Relaxed structures: I4/mcm SrS2(001) on P63/mmc MoTe2(0001)

3 cells of SrS2(001) on 10 of MoTe2(0001), with [010] along [1-100]; the film is strained by +0.6% and −3.2% in the plane and +1.0% along its normal. The learned potential PET-MAD placed the film on the substrate, for up to three pairs of terminations. DFT then relaxed up to 6 Å on each side of the interface, with the rest of the substrate held and the rest of the film rigid, and the same atoms of each slab alone.

The interface (40 Mo, 60 S, 30 Sr and 80 Te atoms), relaxed in r2SCAN+rVV10:
210
Lattice="0 6.1415 0 -17.7291 0 0 0 0 60.48" pbc="T T F"
Te -15.961 1.024 6.857
Te -12.415 1.024 6.857
Te -8.87 1.024 6.857
Te -5.324 1.024 6.857
Te -1.778 1.024 6.857
Te -14.188 4.094 6.857
Te -10.642 4.094 6.857
Te -7.097 4.094 6.857
Te -3.551 4.094 6.857
Te -0.005 4.094 6.857
Mo -14.19 2.048 8.646
Mo -10.644 2.048 8.646
Mo -7.099 2.048 8.646
Mo -3.553 2.048 8.646
Mo -0.007 2.048 8.646
Mo -15.963 5.119 8.646
Mo -12.417 5.119 8.646
Mo -8.871 5.119 8.646
Mo -5.326 5.119 8.646
Mo -1.78 5.119 8.646
Te -15.962 1.024 10.44
Te -12.416 1.024 10.44
Te -8.87 1.024 10.44
Te -5.325 1.024 10.44
Te -1.779 1.024 10.44
Te -14.189 4.094 10.44
Te -10.643 4.094 10.44
Te -7.098 4.094 10.44
Te -3.552 4.094 10.44
Te -0.006 4.094 10.44
Te -14.183 2.047 13.918
Te -10.637 2.047 13.918
Te -7.092 2.047 13.918
Te -3.546 2.047 13.918
Te 0 2.047 13.918
Te -15.956 5.118 13.918
Te -12.41 5.118 13.918
Te -8.865 5.118 13.918
Te -5.319 5.118 13.918
Te -1.773 5.118 13.918
Mo -15.956 1.024 15.713
Mo -12.41 1.024 15.713
Mo -8.865 1.024 15.713
Mo -5.319 1.024 15.713
Mo -1.773 1.024 15.713
Mo -14.183 4.094 15.713
Mo -10.637 4.094 15.713
Mo -7.092 4.094 15.713
Mo -3.546 4.094 15.713
Mo 0 4.094 15.713
Te -14.183 2.047 17.509
Te -10.637 2.047 17.509
Te -7.092 2.047 17.509
Te -3.546 2.047 17.509
Te 0 2.047 17.509
Te -15.956 5.118 17.509
Te -12.41 5.118 17.509
Te -8.865 5.118 17.509
Te -5.319 5.118 17.509
Te -1.773 5.118 17.509
Te -15.956 1.024 21.038
Te -12.41 1.024 21.038
Te -8.865 1.024 21.038
Te -5.319 1.024 21.038
Te -1.773 1.024 21.038
Te -14.183 4.094 21.038
Te -10.637 4.094 21.038
Te -7.092 4.094 21.038
Te -3.546 4.094 21.038
Te 0 4.094 21.038
Mo -14.183 2.047 22.833
Mo -10.637 2.047 22.833
Mo -7.092 2.047 22.833
Mo -3.546 2.047 22.833
Mo 0 2.047 22.833
Mo -15.956 5.118 22.833
Mo -12.41 5.118 22.833
Mo -8.865 5.118 22.833
Mo -5.319 5.118 22.833
Mo -1.773 5.118 22.833
Te -15.956 1.024 24.628
Te -12.41 1.024 24.628
Te -8.865 1.024 24.628
Te -5.319 1.024 24.628
Te -1.773 1.024 24.628
Te -14.183 4.094 24.628
Te -10.637 4.094 24.628
Te -7.092 4.094 24.628
Te -3.546 4.094 24.628
Te 0 4.094 24.628
Te -17.713 2.036 28.122
Te -14.186 2.039 28.121
Te -10.633 2.044 28.106
Te -7.086 2.038 28.096
Te -3.536 2.032 28.107
Te -15.951 5.111 28.139
Te -12.413 5.106 28.106
Te -8.853 5.111 28.104
Te -5.313 5.096 28.103
Te -1.76 5.097 28.111
Mo -15.949 1.021 29.933
Mo -12.407 1.008 29.896
Mo -8.85 1.018 29.895
Mo -5.322 1.001 29.888
Mo -1.76 1 29.898
Mo -14.168 4.082 29.92
Mo -10.63 4.102 29.895
Mo -7.085 4.077 29.901
Mo -3.539 4.086 29.902
Mo -0.002 4.076 29.923
Te -14.151 2.033 31.71
Te -7.078 2.03 31.694
Te -3.547 2.022 31.655
Te -0.013 2.028 31.715
Te -10.63 2.051 31.656
Te -15.949 5.103 31.701
Te -12.394 5.113 31.711
Te -8.852 5.116 31.695
Te -5.317 5.102 31.698
Te -1.776 5.105 31.715
S -15.91 0.964 34.904
S -4.636 1.241 34.907
S -9.374 2.729 34.896
S -15.822 3.033 34.91
S -10.765 1.156 35.015
S -3.23 2.801 35.015
Sr -13.229 1.981 36.311
Sr -0.765 1.996 36.316
Sr -7.003 1.984 36.493
Sr -10.013 5.012 36.596
Sr -3.98 5.095 36.591
Sr -15.859 5.066 36.827
S -7.712 4.276 38.406
S -1.719 4.255 38.363
S -6.284 5.831 38.404
S -12.275 5.857 38.36
S -9.211 1.244 38.502
S -3.24 1.283 38.483
S -10.754 2.684 38.482
S -4.783 2.724 38.501
S -13.605 4.223 38.452
S -0.388 5.888 38.452
S -15.087 1.278 38.595
S -16.634 2.698 38.596
Sr -12.906 1.983 40.402
Sr -6.996 1.983 40.402
Sr -1.086 1.983 40.402
Sr -15.861 5.056 40.401
Sr -9.951 5.056 40.401
Sr -4.042 5.056 40.401
S -16.589 1.229 42.33
S -10.68 1.229 42.33
S -4.77 1.229 42.33
S -15.133 2.74 42.329
S -9.223 2.74 42.329
S -3.313 2.74 42.329
S -12.173 4.296 42.328
S -6.263 4.296 42.328
S -0.353 4.296 42.328
S -13.639 5.814 42.331
S -7.73 5.814 42.331
S -1.82 5.814 42.331
Sr -12.906 1.986 44.257
Sr -6.997 1.986 44.257
Sr -1.087 1.986 44.257
Sr -15.861 5.054 44.257
Sr -9.951 5.054 44.257
Sr -4.041 5.054 44.257
S -15.127 1.225 46.183
S -9.218 1.225 46.183
S -3.308 1.225 46.183
S -16.594 2.743 46.186
S -10.685 2.743 46.186
S -4.775 2.743 46.186
S -13.634 4.3 46.186
S -7.725 4.3 46.186
S -1.815 4.3 46.186
S -12.178 5.811 46.184
S -6.268 5.811 46.184
S -0.359 5.811 46.184
Sr -12.906 1.983 48.113
Sr -6.996 1.983 48.113
Sr -1.086 1.983 48.113
Sr -15.861 5.056 48.113
Sr -9.951 5.056 48.113
Sr -4.042 5.056 48.113
S -16.615 1.25 50.008
S -10.706 1.25 50.008
S -4.796 1.25 50.008
S -15.105 2.719 50.01
S -9.196 2.719 50.01
S -3.286 2.719 50.01
S -12.196 4.28 50.09
S -6.286 4.28 50.09
S -0.376 4.28 50.09
S -13.616 5.835 50.087
S -7.707 5.835 50.087
S -1.797 5.835 50.087
Sr -15.858 5.056 51.903
Sr -9.949 5.056 51.903
Sr -4.039 5.056 51.903
Sr -12.902 1.981 52.041
Sr -6.992 1.981 52.041
Sr -1.083 1.981 52.041
S -15.245 1.158 53.612
S -9.335 1.158 53.612
S -3.425 1.158 53.612
S -16.496 2.83 53.625
S -10.586 2.83 53.625
S -4.676 2.83 53.625

The strained slab of I4/mcm SrS2(001) alone (60 S and 30 Sr atoms), relaxed in r2SCAN+rVV10:
90
Lattice="0 6.1415 0 -17.7291 0 0 0 0 32" pbc="T T F"
S -16.471 1.125 6.643
S -10.562 1.125 6.643
S -4.652 1.125 6.643
S -15.236 2.83 6.64
S -9.326 2.83 6.64
S -3.416 2.83 6.64
Sr -12.901 1.975 8.207
Sr -6.992 1.975 8.207
Sr -1.082 1.975 8.207
Sr -15.856 5.046 8.361
Sr -9.946 5.046 8.361
Sr -4.036 5.046 8.361
S -13.607 4.263 10.172
S -7.698 4.263 10.172
S -1.788 4.263 10.172
S -12.194 5.828 10.172
S -6.285 5.828 10.172
S -0.375 5.828 10.172
S -15.097 1.244 10.257
S -9.187 1.244 10.257
S -3.278 1.244 10.257
S -16.613 2.707 10.257
S -10.704 2.707 10.257
S -4.794 2.707 10.257
Sr -12.9 1.974 12.143
Sr -6.99 1.974 12.143
Sr -1.08 1.974 12.143
Sr -15.855 5.047 12.142
Sr -9.945 5.047 12.142
Sr -4.035 5.047 12.142
S -16.583 1.22 14.071
S -10.673 1.22 14.071
S -4.763 1.22 14.071
S -15.127 2.73 14.069
S -9.217 2.73 14.069
S -3.307 2.73 14.069
S -12.166 4.287 14.069
S -6.257 4.287 14.069
S -0.347 4.287 14.069
S -13.633 5.804 14.071
S -7.723 5.804 14.071
S -1.814 5.804 14.071
Sr -12.9 1.976 15.998
Sr -6.99 1.976 15.998
Sr -1.081 1.976 15.998
Sr -15.854 5.044 15.998
Sr -9.945 5.044 15.998
Sr -4.035 5.044 15.998
S -15.121 1.216 17.924
S -9.211 1.216 17.924
S -3.302 1.216 17.924
S -16.588 2.734 17.927
S -10.678 2.734 17.927
S -4.769 2.734 17.927
S -13.628 4.29 17.926
S -7.718 4.29 17.926
S -1.809 4.29 17.926
S -12.172 5.801 17.925
S -6.262 5.801 17.925
S -0.352 5.801 17.925
Sr -12.9 1.974 19.854
Sr -6.99 1.974 19.854
Sr -1.08 1.974 19.854
Sr -15.855 5.047 19.853
Sr -9.945 5.047 19.853
Sr -4.035 5.047 19.853
S -16.609 1.24 21.749
S -10.699 1.24 21.749
S -4.79 1.24 21.749
S -15.099 2.71 21.751
S -9.189 2.71 21.751
S -3.28 2.71 21.751
S -12.189 4.27 21.831
S -6.28 4.27 21.831
S -0.37 4.27 21.831
S -13.61 5.825 21.828
S -7.7 5.825 21.828
S -1.79 5.825 21.828
Sr -15.852 5.047 23.644
Sr -9.942 5.047 23.644
Sr -4.033 5.047 23.644
Sr -12.896 1.971 23.782
Sr -6.986 1.971 23.782
Sr -1.076 1.971 23.782
S -15.239 1.148 25.352
S -9.329 1.148 25.352
S -3.419 1.148 25.352
S -16.489 2.821 25.366
S -10.58 2.821 25.366
S -4.67 2.821 25.366
